Relaxed point defects in LiAgSiBeS4 (I-4)

Each is one defect in a periodic cell, named by the atoms that it adds and removes. Nearby atoms may have rearranged, and its site needn't be the most stable one. Unless it was free, the lattice is the bulk crystal's, which may come from another functional.

P in place of one S atom (Ag6Be6Li6PS23Si6, charge +1), loosely relaxed in r2SCAN:
48
Lattice="-8.3335 2.7778 -4.804 -2.7778 8.3335 4.804 2.7778 8.3335 -4.804" pbc="T T T"
Be -2.818 11.097 -7.211
Ag -5.768 8.548 -6.815
S -7.092 12.262 -6.114
S -6.909 6.566 -6.008
S -4.16 10.164 -5.881
Si -5.688 11.296 -4.856
Li -2.842 8.4 -4.786
Si -5.544 5.518 -4.747
P -4.696 13.058 -3.812
S -6.217 14.68 -3.805
S -1.13 9.722 -3.692
S -6.66 9.791 -3.669
S -6.66 4.1 -3.62
S -4.474 6.995 -3.643
S 1.101 7.008 -3.604
Ag -8.354 5.585 -2.499
Be -5.525 8.436 -2.505
Be -0.068 8.358 -2.478
Ag -2.77 5.587 -2.411
Ag -2.739 16.602 -2.369
Ag -8.4 11.046 -2.316
Ag -2.707 11.116 -2.287
Be -5.487 13.776 -1.962
S -4.176 3.833 -1.268
S -6.825 7.28 -1.348
S -1.346 1.687 -1.183
S -1.373 7.291 -1.212
S -4.206 9.473 -1.188
S -1.379 12.852 -1.183
S -9.757 9.252 -1.075
S -6.904 12.678 -1.012
S -4.2 15.024 -1.005
Li -5.405 5.649 -0.185
Si -8.206 8.209 -0.068
Si -2.784 2.779 -0.049
Li 0.001 5.56 -0.047
Si -2.779 8.349 -0.017
Li -0.09 11.063 -0.018
Si -2.761 13.898 0.075
Li -5.563 11.001 0.217
S -1.722 4.216 1.12
S -3.841 6.921 1.162
S -1.693 9.715 1.215
S -3.816 12.461 1.228
S -7.328 9.582 1.285
Be -2.774 5.536 2.371
Be -2.764 11.079 2.409
Li -2.765 8.313 4.779

P in place of one S atom (Ag16Be16Li16PS63Si16, charge -1), relaxed in r2SCAN:
128
Lattice="0 -11.1114 -9.608 -11.1114 0 -9.608 11.1114 0 -9.608" pbc="T T T"
Li 0.005 -11.108 -28.792
Ag -0.008 -8.372 -26.367
S -1.444 -10.072 -25.209
Si 0.063 -11.053 -23.976
Li -2.729 -8.348 -24.023
P 1.153 -9.6 -22.853
S -4.476 -9.693 -22.841
S -1.075 -6.93 -22.835
Ag 2.719 -11.036 -21.735
Be 0.042 -8.321 -21.635
Be 5.546 -8.337 -21.608
Ag 2.76 -5.581 -21.619
S -6.914 -9.4 -20.406
S -1.372 -9.363 -20.414
S 4.217 -9.4 -20.366
S -4.216 -7.25 -20.391
S -1.36 -3.847 -20.396
S 1.352 -7.226 -20.335
Li 0.035 -11.078 -19.339
Li -5.546 -11.107 -19.229
Si -8.332 -8.333 -19.212
Si -2.784 -8.332 -19.219
Si 2.789 -8.32 -19.215
Li -0.008 -5.541 -19.188
S 7.258 -9.757 -18.053
S -3.857 -9.753 -18.035
S 1.707 -9.751 -18.043
S -9.394 -9.746 -18.031
S -7.264 -6.903 -18.037
S -1.715 -6.909 -18.029
S 3.87 -6.909 -18.016
S -3.853 -4.199 -18.037
S 1.716 -4.193 -18.04
S -1.718 -1.357 -18.041
Be 2.777 -11.107 -16.827
Be 8.332 -11.103 -16.811
Ag -5.55 -8.321 -16.824
Ag 0.006 -8.33 -16.839
Ag 5.575 -8.336 -16.818
Be -2.782 -5.557 -16.812
Be 2.789 -5.548 -16.819
Ag -0.01 -2.775 -16.821
Be 2.769 -0.024 -16.807
S -6.94 -10.063 -15.632
S -1.416 -10.04 -15.601
S 4.137 -10.039 -15.596
S -9.702 -6.604 -15.615
S -4.135 -6.628 -15.587
S 1.421 -6.624 -15.606
S 6.989 -6.623 -15.592
S -6.973 -4.482 -15.589
S -1.421 -4.487 -15.599
S 4.138 -4.468 -15.59
S -4.15 -1.074 -15.602
S 1.404 -1.09 -15.638
Li -8.307 -8.336 -14.479
Si 0.002 -11.108 -14.416
Si 5.558 -11.109 -14.411
Li -2.777 -8.337 -14.415
Li 2.779 -8.329 -14.425
Si -5.557 -5.556 -14.404
Si 0.004 -5.554 -14.418
Si 5.563 -5.548 -14.42
Li -2.767 -2.766 -14.416
Li 2.761 -2.732 -14.423
S -1.067 -1.453 -13.274
S -4.482 -9.682 -13.239
S 1.076 -9.686 -13.237
S -6.629 -6.974 -13.233
S -1.071 -6.976 -13.237
S 4.485 -6.973 -13.248
S -10.03 -4.12 -13.24
S -4.477 -4.13 -13.236
S 1.075 -4.14 -13.24
S 6.633 -4.128 -13.241
S -6.628 -1.42 -13.229
S 4.487 -1.408 -13.221
Ag -2.707 -0.005 -12.057
Ag -2.78 -11.102 -12.023
Ag 2.779 -11.11 -12.016
Be 0.001 -8.331 -12.01
Be 5.559 -8.329 -12.02
Ag 2.786 -5.55 -12.026
Ag 8.326 -5.551 -12.025
Ag -2.765 -5.544 -12.013
Be -11.106 -2.779 -12.011
Be -5.548 -2.775 -12.008
Be -0.007 -2.761 -12.031
Be 5.555 -2.773 -12.023
S -1.352 -9.408 -10.788
S -4.185 -7.254 -10.799
S 1.363 -7.258 -10.793
S -6.914 -3.856 -10.803
S 4.212 -3.855 -10.793
S -1.344 -3.85 -10.783
S -9.754 -1.701 -10.786
S -4.182 -1.696 -10.804
S 1.392 -1.724 -10.82
S 6.913 -1.704 -10.797
Si -2.775 -8.33 -9.607
Li -5.551 -5.555 -9.608
Li 0.004 -5.557 -9.598
Li 5.552 -5.551 -9.604
Si -8.326 -2.779 -9.614
Si -2.766 -2.767 -9.616
Si 2.776 -2.782 -9.621
Si 8.33 -2.773 -9.609
Li 5.549 -0.003 -9.609
S -7.251 -1.351 -8.454
S -1.682 -1.333 -8.463
S -1.698 -6.918 -8.425
S -3.845 -4.185 -8.434
S 1.709 -4.198 -8.431
S 3.849 -1.361 -8.433
Be -2.769 -5.547 -7.214
Be 2.77 -5.545 -7.205
Ag -5.553 -2.766 -7.221
Ag 0.006 -2.765 -7.236
Ag 5.551 -2.781 -7.214
Be -2.773 -0.004 -7.221
S -1.418 -4.458 -6.003
S -4.116 -1.083 -5.982
S 1.422 -1.067 -5.988
Si -0.003 -5.542 -4.812
Li -2.767 -2.778 -4.802
Li 2.782 -2.774 -4.809
Si -5.551 -0.006 -4.806
S -1.068 -1.413 -3.62

P in place of one S atom (Ag16Be16Li16PS63Si16, atomic moments summing to 0.6 μB), relaxed in r2SCAN:
128
Lattice="0 -11.1114 -9.608 -11.1114 0 -9.608 11.1114 0 -9.608" pbc="T T T"
Li 0 -11.109 -28.805
Ag 0.001 -8.353 -26.382
S -1.444 -10.058 -25.205
Li -2.77 -8.345 -24.008
Si -0.002 -5.551 -24.012
S -4.489 -9.69 -22.834
P 1.074 -9.664 -22.774
S -1.076 -6.965 -22.832
Ag 2.757 -11.059 -21.733
Ag -2.767 -11.107 -21.628
Be -0.022 -8.3 -21.555
Ag -2.779 -5.566 -21.614
Ag 2.759 -5.567 -21.61
S -6.922 -9.408 -20.388
S -1.389 -9.389 -20.376
S 4.177 -9.388 -20.404
S -4.218 -7.256 -20.385
S -1.366 -3.85 -20.395
S 1.329 -7.213 -20.329
Li -5.561 -11.11 -19.208
Li -0.013 -11.091 -19.231
Li 5.552 -11.094 -19.23
Si -8.341 -8.334 -19.208
Si -2.805 -8.329 -19.193
Si 2.763 -8.309 -19.202
Li -0.029 -5.525 -19.166
Si 2.776 -2.778 -19.213
S -9.407 -9.752 -18.023
S -3.871 -9.753 -18.015
S 7.25 -9.751 -18.045
S 1.699 -9.747 -18.036
S -7.273 -6.901 -18.036
S -1.728 -6.908 -18.019
S 3.861 -6.911 -18.023
S -3.86 -4.191 -18.033
S 1.711 -4.198 -18.033
S -1.715 -1.356 -18.039
Be 2.773 -11.103 -16.817
Ag -5.567 -8.31 -16.817
Ag -0.006 -8.326 -16.826
Ag 5.564 -8.337 -16.812
Be 2.781 -5.552 -16.808
Be 8.336 -5.562 -16.809
Be -2.792 -5.549 -16.805
Ag -0.015 -2.786 -16.836
Be 2.764 -0.019 -16.807
S -6.957 -10.06 -15.611
S -1.419 -10.036 -15.592
S 4.129 -10.033 -15.591
S -9.686 -6.629 -15.582
S -4.147 -6.619 -15.586
S 1.418 -6.628 -15.595
S 6.981 -6.635 -15.582
S -6.983 -4.465 -15.592
S -1.424 -4.483 -15.593
S 4.14 -4.481 -15.585
S -4.15 -1.067 -15.596
S 1.393 -1.097 -15.612
Si 0.001 -11.107 -14.41
Si 5.548 -11.106 -14.408
Li -8.239 -8.335 -14.42
Li -2.778 -8.327 -14.416
Li 2.773 -8.33 -14.41
Si -0.004 -5.557 -14.413
Si 5.558 -5.559 -14.407
Si -5.559 -5.537 -14.408
Li -2.795 -2.781 -14.431
Li 2.769 -2.772 -14.419
Li 8.344 -2.786 -14.402
Si -0.02 -0.015 -14.402
S -4.482 -9.685 -13.23
S 1.073 -9.688 -13.23
S -6.624 -6.952 -13.217
S -1.076 -6.975 -13.228
S 4.478 -6.977 -13.231
S -10.043 -4.13 -13.225
S -4.484 -4.118 -13.23
S 1.07 -4.14 -13.233
S 6.635 -4.141 -13.227
S -1.107 -1.453 -13.242
S -6.633 -1.415 -13.225
S 4.495 -1.426 -13.22
Ag -2.772 -11.109 -12.015
Be -5.556 -8.322 -12.008
Be -0.004 -8.334 -12.006
Be 5.546 -8.335 -12.003
Ag 2.772 -5.566 -12.016
Ag -2.772 -5.539 -12.017
Be -5.558 -2.769 -12
Be -0.017 -2.779 -12.028
Be 5.567 -2.786 -12.005
Be 11.108 -2.774 -12.002
S -1.356 -9.409 -10.781
S -4.192 -7.255 -10.788
S 1.351 -7.262 -10.781
S -6.919 -3.852 -10.791
S 4.195 -3.85 -10.795
S -1.345 -3.85 -10.773
S -9.76 -1.702 -10.779
S -4.196 -1.7 -10.779
S 1.369 -1.672 -10.844
S 6.911 -1.701 -10.788
Si -2.776 -8.332 -9.604
Li -0.001 -5.56 -9.595
Li -5.555 -5.55 -9.605
Li 5.547 -5.549 -9.6
Si -2.775 -2.776 -9.603
Si 2.782 -2.759 -9.629
Si 8.327 -2.775 -9.607
S -1.697 -6.923 -8.415
S -3.846 -4.199 -8.422
S 1.702 -4.171 -8.444
S -7.262 -1.356 -8.431
S -1.703 -1.346 -8.432
S 3.847 -1.34 -8.447
Be 2.77 -5.541 -7.206
Ag -5.556 -2.774 -7.216
Ag -0.005 -2.77 -7.21
Ag 5.544 -2.764 -7.221
Be -2.78 0.001 -7.201
Be 8.317 0 -7.217
S -1.415 -4.482 -5.989
S -4.124 -1.082 -5.974
S 1.42 -1.069 -5.986
Li 2.771 -2.77 -4.792
Si -5.544 -0.002 -4.802
S -1.07 -1.417 -3.622
Ag 2.774 0.001 -2.402
